Relaxed structures from a DFT study of EtCOOH adsorbed on bare Rh(111)

They can include metastable forms and reference structures, such as a clean host or a free molecule. Learned potentials proposed many of the starting structures, and made any amorphous part.

A slab (C3H6O2Rh64), relaxed in r2SCAN+rVV10 with the first 32 atoms held:
75
Lattice="10.7142 0 0 -5.3571 9.2788 0 0 0 27" pbc="T T F"
Rh 0 1.546 5
Rh 2.679 1.546 5
Rh 5.357 1.546 5
Rh 8.036 1.546 5
Rh -1.339 3.866 5
Rh 1.339 3.866 5
Rh 4.018 3.866 5
Rh 6.696 3.866 5
Rh -2.679 6.186 5
Rh 0 6.186 5
Rh 2.679 6.186 5
Rh 5.357 6.186 5
Rh -4.018 8.506 5
Rh -1.339 8.506 5
Rh 1.339 8.506 5
Rh 4.018 8.506 5
Rh 1.339 0.773 7.187
Rh 4.018 0.773 7.187
Rh 6.696 0.773 7.187
Rh 9.375 0.773 7.187
Rh 0 3.093 7.187
Rh 2.679 3.093 7.187
Rh 5.357 3.093 7.187
Rh 8.036 3.093 7.187
Rh -1.339 5.413 7.187
Rh 1.339 5.413 7.187
Rh 4.018 5.413 7.187
Rh 6.696 5.413 7.187
Rh -2.679 7.732 7.187
Rh 0 7.732 7.187
Rh 2.679 7.732 7.187
Rh 5.357 7.732 7.187
Rh 2.674 0 9.334
Rh 5.351 0.001 9.335
Rh 8.031 0.005 9.336
Rh 10.712 0 9.335
Rh 1.334 2.324 9.336
Rh 4.013 2.323 9.336
Rh 6.694 2.325 9.332
Rh 9.367 2.326 9.333
Rh -0.006 4.646 9.332
Rh 2.674 4.642 9.337
Rh 5.354 4.646 9.332
Rh 1.332 6.962 9.337
Rh 4.016 6.962 9.336
Rh -2.683 4.655 9.365
Rh -4.017 6.958 9.352
Rh -1.351 6.957 9.354
Rh 8.027 1.548 11.492
Rh -0.01 1.552 11.49
Rh 2.671 1.553 11.489
Rh 5.35 1.551 11.492
Rh -1.331 3.853 11.488
Rh 1.332 3.869 11.492
Rh 4.01 3.868 11.491
Rh 6.675 3.857 11.485
Rh 0.012 6.188 11.487
Rh 2.67 6.191 11.49
Rh 5.328 6.188 11.486
Rh -4.035 8.528 11.483
Rh -1.34 8.524 11.481
Rh 1.333 8.511 11.491
Rh 4.006 8.512 11.491
Rh -2.685 6.186 11.587
H 8.046 4.179 13.516
O -2.74 6.521 13.671
O 8.004 4.423 14.489
C -2.754 5.726 14.615
H -3.792 8.107 15.618
H -2.038 8.198 15.681
C -2.829 6.214 16.027
C -2.91 7.727 16.133
H 7.023 5.722 16.487
H -1.953 5.812 16.547
H -2.964 8.028 17.179

A slab (C3H6O2Rh64), relaxed in r2SCAN+rVV10 with the first 32 atoms held:
75
Lattice="10.7142 0 0 -5.3571 9.2788 0 0 0 27" pbc="T T F"
Rh 0 1.546 5
Rh 2.679 1.546 5
Rh 5.357 1.546 5
Rh 8.036 1.546 5
Rh -1.339 3.866 5
Rh 1.339 3.866 5
Rh 4.018 3.866 5
Rh 6.696 3.866 5
Rh -2.679 6.186 5
Rh 0 6.186 5
Rh 2.679 6.186 5
Rh 5.357 6.186 5
Rh -4.018 8.506 5
Rh -1.339 8.506 5
Rh 1.339 8.506 5
Rh 4.018 8.506 5
Rh 1.339 0.773 7.187
Rh 4.018 0.773 7.187
Rh 6.696 0.773 7.187
Rh 9.375 0.773 7.187
Rh 0 3.093 7.187
Rh 2.679 3.093 7.187
Rh 5.357 3.093 7.187
Rh 8.036 3.093 7.187
Rh -1.339 5.413 7.187
Rh 1.339 5.413 7.187
Rh 4.018 5.413 7.187
Rh 6.696 5.413 7.187
Rh -2.679 7.732 7.187
Rh 0 7.732 7.187
Rh 2.679 7.732 7.187
Rh 5.357 7.732 7.187
Rh 5.351 0.004 9.329
Rh 8.033 0.002 9.335
Rh 1.334 2.319 9.336
Rh 4.01 2.318 9.334
Rh 6.69 2.321 9.335
Rh 9.372 2.32 9.335
Rh -0.005 4.643 9.337
Rh 2.673 4.642 9.335
Rh 5.353 4.644 9.333
Rh 8.029 4.642 9.33
Rh -1.347 6.965 9.338
Rh 1.333 6.962 9.336
Rh 4.015 6.963 9.334
Rh 0 -0.001 9.351
Rh -4.023 6.97 9.354
Rh -2.695 9.274 9.363
Rh -0.017 1.572 11.484
Rh 2.677 1.563 11.487
Rh 5.349 1.551 11.491
Rh 8.023 1.553 11.49
Rh -1.35 3.871 11.489
Rh 1.333 3.874 11.491
Rh 4.009 3.871 11.491
Rh 6.687 3.868 11.491
Rh -2.677 6.169 11.482
Rh -0.005 6.19 11.496
Rh 2.669 6.188 11.491
Rh 5.34 6.175 11.482
Rh -1.329 8.512 11.49
Rh 1.327 8.51 11.489
Rh 3.988 8.508 11.483
Rh -4.021 8.514 11.585
H -2.286 7.508 13.517
O -4.407 8.501 13.67
O -2.619 7.377 14.455
C -3.819 7.89 14.57
H 4.494 6.706 14.852
H 5.751 5.546 15.299
C 5.221 6.444 15.622
C 6.199 7.605 15.859
H 5.653 8.5 16.157
H 4.684 6.215 16.543
H -3.782 7.352 16.624

A slab (C3H6O2Rh64), relaxed in r2SCAN+rVV10 with the first 32 atoms held:
75
Lattice="10.7142 0 0 -5.3571 9.2788 0 0 0 27" pbc="T T F"
Rh 0 1.546 5
Rh 2.679 1.546 5
Rh 5.357 1.546 5
Rh 8.036 1.546 5
Rh -1.339 3.866 5
Rh 1.339 3.866 5
Rh 4.018 3.866 5
Rh 6.696 3.866 5
Rh -2.679 6.186 5
Rh 0 6.186 5
Rh 2.679 6.186 5
Rh 5.357 6.186 5
Rh -4.018 8.506 5
Rh -1.339 8.506 5
Rh 1.339 8.506 5
Rh 4.018 8.506 5
Rh 1.339 0.773 7.187
Rh 4.018 0.773 7.187
Rh 6.696 0.773 7.187
Rh 9.375 0.773 7.187
Rh 0 3.093 7.187
Rh 2.679 3.093 7.187
Rh 5.357 3.093 7.187
Rh 8.036 3.093 7.187
Rh -1.339 5.413 7.187
Rh 1.339 5.413 7.187
Rh 4.018 5.413 7.187
Rh 6.696 5.413 7.187
Rh -2.679 7.732 7.187
Rh 0 7.732 7.187
Rh 2.679 7.732 7.187
Rh 5.357 7.732 7.187
Rh 2.677 -0.001 9.337
Rh 5.349 0 9.332
Rh 10.709 0.001 9.336
Rh 1.333 2.323 9.335
Rh 4.014 2.321 9.338
Rh 6.691 2.321 9.336
Rh 9.371 2.324 9.336
Rh -2.68 4.643 9.333
Rh 2.67 4.641 9.331
Rh 5.352 4.641 9.336
Rh -4.018 6.961 9.334
Rh 4.01 6.963 9.332
Rh 2.672 9.277 9.333
Rh -0.004 4.649 9.352
Rh -1.336 6.958 9.356
Rh 1.324 6.956 9.365
Rh -0.007 1.548 11.491
Rh 8.028 1.549 11.493
Rh 2.671 1.55 11.491
Rh 5.352 1.551 11.492
Rh -1.355 3.856 11.481
Rh 1.346 3.851 11.483
Rh 4.013 3.869 11.492
Rh 6.688 3.869 11.489
Rh -2.705 6.19 11.483
Rh 2.697 6.184 11.482
Rh 5.349 6.191 11.488
Rh -4.029 8.512 11.491
Rh -1.354 8.527 11.49
Rh 1.336 8.528 11.489
Rh 4.013 8.511 11.492
Rh -0.005 6.193 11.586
H 1.744 7.223 13.512
O -0.166 5.867 13.676
O 1.703 6.862 14.449
C 0.667 6.069 14.567
H 0.427 3.4 14.815
H 2.089 3.858 15.206
C 1.06 3.869 15.571
C 0.59 5.305 15.848
H -0.448 5.301 16.182
H 1.011 3.276 16.483
H 1.213 5.787 16.6

A slab (C3H6O2Rh64), relaxed in r2SCAN+rVV10 with the first 32 atoms held:
75
Lattice="10.7142 0 0 -5.3571 9.2788 0 0 0 27" pbc="T T F"
Rh 0 1.546 5
Rh 2.679 1.546 5
Rh 5.357 1.546 5
Rh 8.036 1.546 5
Rh -1.339 3.866 5
Rh 1.339 3.866 5
Rh 4.018 3.866 5
Rh 6.696 3.866 5
Rh -2.679 6.186 5
Rh 0 6.186 5
Rh 2.679 6.186 5
Rh 5.357 6.186 5
Rh -4.018 8.506 5
Rh -1.339 8.506 5
Rh 1.339 8.506 5
Rh 4.018 8.506 5
Rh 1.339 0.773 7.187
Rh 4.018 0.773 7.187
Rh 6.696 0.773 7.187
Rh 9.375 0.773 7.187
Rh 0 3.093 7.187
Rh 2.679 3.093 7.187
Rh 5.357 3.093 7.187
Rh 8.036 3.093 7.187
Rh -1.339 5.413 7.187
Rh 1.339 5.413 7.187
Rh 4.018 5.413 7.187
Rh 6.696 5.413 7.187
Rh -2.679 7.732 7.187
Rh 0 7.732 7.187
Rh 2.679 7.732 7.187
Rh 5.357 7.732 7.187
Rh 2.676 0.003 9.334
Rh 10.706 0.002 9.338
Rh 1.335 2.324 9.335
Rh 4.015 2.32 9.335
Rh 6.692 2.319 9.334
Rh 9.369 2.32 9.334
Rh -0.003 4.644 9.331
Rh 2.671 4.646 9.334
Rh 5.351 4.643 9.336
Rh 8.03 4.643 9.335
Rh -1.343 6.965 9.332
Rh 4.012 6.966 9.332
Rh 6.691 6.962 9.338
Rh 1.336 6.974 9.364
Rh 0 9.278 9.351
Rh 2.666 9.276 9.356
Rh -0.006 1.552 11.491
Rh 2.667 1.553 11.491
Rh 5.339 1.569 11.483
Rh 8.035 1.564 11.481
Rh -1.347 3.871 11.491
Rh 1.331 3.868 11.492
Rh 4.007 3.872 11.491
Rh 6.689 3.873 11.489
Rh -2.688 6.188 11.491
Rh -0.023 6.176 11.48
Rh 2.686 6.173 11.49
Rh 5.35 6.189 11.493
Rh -4.027 8.51 11.491
Rh -1.371 8.508 11.484
Rh 4.028 8.508 11.489
Rh 1.336 8.507 11.586
H 1.345 6.488 13.51
O 1.129 8.822 13.672
O 1.074 6.709 14.452
C 0.91 8.002 14.571
H 4.044 0.211 14.889
H -1.685 7.818 15.33
C -1.169 8.724 15.652
C 0.328 8.455 15.869
H 6.192 0.095 16.167
H 0.485 7.689 16.628
H -1.624 9.068 16.581

A slab (C3H6O2Rh64), relaxed in r2SCAN+rVV10 with the first 32 atoms held:
75
Lattice="10.7142 0 0 -5.3571 9.2788 0 0 0 27" pbc="T T F"
Rh 0 1.546 5
Rh 2.679 1.546 5
Rh 5.357 1.546 5
Rh 8.036 1.546 5
Rh -1.339 3.866 5
Rh 1.339 3.866 5
Rh 4.018 3.866 5
Rh 6.696 3.866 5
Rh -2.679 6.186 5
Rh 0 6.186 5
Rh 2.679 6.186 5
Rh 5.357 6.186 5
Rh -4.018 8.506 5
Rh -1.339 8.506 5
Rh 1.339 8.506 5
Rh 4.018 8.506 5
Rh 1.339 0.773 7.187
Rh 4.018 0.773 7.187
Rh 6.696 0.773 7.187
Rh 9.375 0.773 7.187
Rh 0 3.093 7.187
Rh 2.679 3.093 7.187
Rh 5.357 3.093 7.187
Rh 8.036 3.093 7.187
Rh -1.339 5.413 7.187
Rh 1.339 5.413 7.187
Rh 4.018 5.413 7.187
Rh 6.696 5.413 7.187
Rh -2.679 7.732 7.187
Rh 0 7.732 7.187
Rh 2.679 7.732 7.187
Rh 5.357 7.732 7.187
Rh 5.354 0.007 9.328
Rh 1.331 2.316 9.333
Rh 4.014 2.329 9.336
Rh 6.69 2.326 9.337
Rh 9.371 2.316 9.334
Rh -0.004 4.642 9.332
Rh 2.677 4.648 9.338
Rh 5.352 4.65 9.337
Rh 8.029 4.644 9.332
Rh -1.348 6.963 9.335
Rh 1.341 6.96 9.334
Rh 4.02 6.96 9.34
Rh 6.684 6.953 9.335
Rh -2.703 9.272 9.365
Rh 2.688 9.272 9.358
Rh 5.347 9.266 9.37
Rh -0.011 1.577 11.489
Rh 2.681 1.567 11.487
Rh 5.348 1.559 11.488
Rh 8.015 1.573 11.488
Rh -1.343 3.87 11.486
Rh 1.328 3.865 11.486
Rh 4.014 3.882 11.494
Rh 6.69 3.884 11.488
Rh -2.658 6.17 11.484
Rh -0.009 6.189 11.486
Rh 2.648 6.181 11.486
Rh -3.983 8.509 11.535
Rh -1.329 8.519 11.484
Rh 1.309 8.521 11.481
Rh 5.368 6.218 11.604
Rh 3.971 8.515 11.555
C 5.185 7.098 13.495
O 4.102 7.851 13.49
O -4.32 7.995 13.604
H 4.2 4.371 13.84
H -4.663 8.811 14.007
H 6.25 5.576 14.548
H 3.172 5.591 14.614
C 5.286 6.082 14.625
C 4.138 5.088 14.674
H 4.173 4.508 15.598
H 5.302 6.672 15.551

A slab (C3H6O2Rh64), relaxed in rev-vdW-DF2 with the first 32 atoms held:
75
Lattice="10.7806 0 0 -5.3903 9.3363 0 0 0 27.1674" pbc="T T F"
Rh 0 1.556 5.031
Rh 2.696 1.556 5.031
Rh 5.39 1.556 5.031
Rh 8.086 1.556 5.031
Rh -1.347 3.89 5.031
Rh 1.347 3.89 5.031
Rh 4.043 3.89 5.031
Rh 6.737 3.89 5.031
Rh -2.696 6.224 5.031
Rh 0 6.224 5.031
Rh 2.696 6.224 5.031
Rh 5.39 6.224 5.031
Rh -4.043 8.559 5.031
Rh -1.347 8.559 5.031
Rh 1.347 8.559 5.031
Rh 4.043 8.559 5.031
Rh 1.347 0.778 7.232
Rh 4.043 0.778 7.232
Rh 6.737 0.778 7.232
Rh 9.433 0.778 7.232
Rh 0 3.112 7.232
Rh 2.696 3.112 7.232
Rh 5.39 3.112 7.232
Rh 8.086 3.112 7.232
Rh -1.347 5.447 7.232
Rh 1.347 5.447 7.232
Rh 4.043 5.447 7.232
Rh 6.738 5.447 7.232
Rh -2.696 7.78 7.232
Rh 0 7.78 7.232
Rh 2.696 7.78 7.232
Rh 5.39 7.78 7.232
Rh 2.69 0.001 9.393
Rh 5.384 0.002 9.395
Rh 8.08 0.005 9.396
Rh 10.777 0.001 9.395
Rh 1.341 2.338 9.396
Rh 4.037 2.338 9.396
Rh 6.734 2.34 9.393
Rh 9.425 2.34 9.393
Rh -2.701 4.685 9.424
Rh -0.006 4.675 9.392
Rh 2.689 4.671 9.397
Rh 5.385 4.675 9.392
Rh -4.042 7.001 9.414
Rh -1.361 7.001 9.415
Rh 1.339 7.006 9.396
Rh 4.04 7.006 9.396
Rh -0.01 1.562 11.561
Rh 2.687 1.563 11.561
Rh 5.383 1.561 11.563
Rh 8.077 1.558 11.564
Rh -1.34 3.877 11.559
Rh 1.34 3.893 11.564
Rh 4.034 3.893 11.563
Rh 6.717 3.881 11.556
Rh 0.012 6.226 11.558
Rh 2.687 6.23 11.562
Rh 5.361 6.226 11.558
Rh -4.061 8.581 11.554
Rh -1.348 8.578 11.552
Rh 1.341 8.564 11.563
Rh 4.031 8.565 11.563
Rh -2.702 6.224 11.66
H 8.086 4.191 13.605
O -2.731 6.552 13.759
O 8.07 4.442 14.589
C -2.733 5.754 14.712
H -3.668 8.192 15.739
H -1.897 8.216 15.767
C -2.762 6.253 16.129
C -2.784 7.772 16.238
H -1.888 5.816 16.641
H 7.139 5.793 16.611
H -2.805 8.074 17.293

A slab (C3H6O2Rh64), relaxed in vdW-DF2 with the first 32 atoms held:
75
Lattice="11.1738 0 0 -5.5869 9.6768 0 0 0 28.1583" pbc="T T F"
Rh 0 1.612 5.215
Rh 2.794 1.612 5.215
Rh 5.587 1.612 5.215
Rh 8.381 1.612 5.215
Rh -1.396 4.032 5.215
Rh 1.396 4.032 5.215
Rh 4.19 4.032 5.215
Rh 6.983 4.032 5.215
Rh -2.794 6.451 5.215
Rh 0 6.451 5.215
Rh 2.794 6.451 5.215
Rh 5.587 6.451 5.215
Rh -4.19 8.871 5.215
Rh -1.396 8.871 5.215
Rh 1.396 8.871 5.215
Rh 4.19 8.871 5.215
Rh 1.396 0.806 7.495
Rh 4.19 0.806 7.495
Rh 6.983 0.806 7.495
Rh 9.777 0.806 7.495
Rh 0 3.226 7.495
Rh 2.794 3.226 7.495
Rh 5.587 3.226 7.495
Rh 8.381 3.226 7.495
Rh -1.396 5.645 7.495
Rh 1.396 5.645 7.495
Rh 4.19 5.645 7.495
Rh 6.983 5.645 7.495
Rh -2.794 8.064 7.495
Rh 0 8.064 7.495
Rh 2.794 8.064 7.495
Rh 5.587 8.064 7.495
Rh 2.788 0 9.732
Rh 5.58 0.001 9.733
Rh 8.375 0.004 9.734
Rh 11.171 0 9.732
Rh 1.391 2.423 9.735
Rh 4.185 2.423 9.735
Rh 6.981 2.425 9.73
Rh 9.769 2.425 9.731
Rh -0.006 4.845 9.73
Rh 2.788 4.841 9.736
Rh 5.583 4.845 9.73
Rh 1.388 7.261 9.734
Rh 4.188 7.261 9.733
Rh -2.799 4.857 9.768
Rh -4.188 7.256 9.756
Rh -1.412 7.255 9.757
Rh -0.01 1.618 11.982
Rh 2.786 1.62 11.982
Rh 5.579 1.618 11.984
Rh 8.372 1.614 11.983
Rh -1.389 4.015 11.979
Rh 1.39 4.034 11.985
Rh 4.182 4.034 11.984
Rh 6.962 4.018 11.975
Rh 0.015 6.453 11.977
Rh 2.785 6.456 11.983
Rh 5.554 6.453 11.977
Rh -4.21 8.897 11.973
Rh -1.394 8.893 11.971
Rh 1.391 8.876 11.983
Rh 4.178 8.877 11.983
Rh -2.802 6.449 12.088
H 8.378 4.381 14.226
O -2.832 6.764 14.303
O 8.357 4.658 15.184
C -2.838 5.995 15.276
H -3.804 8.437 16.311
H -2.043 8.488 16.337
C -2.873 6.505 16.703
C -2.918 8.037 16.806
H 7.434 6.044 17.188
H -1.995 6.094 17.212
H -2.942 8.336 17.854
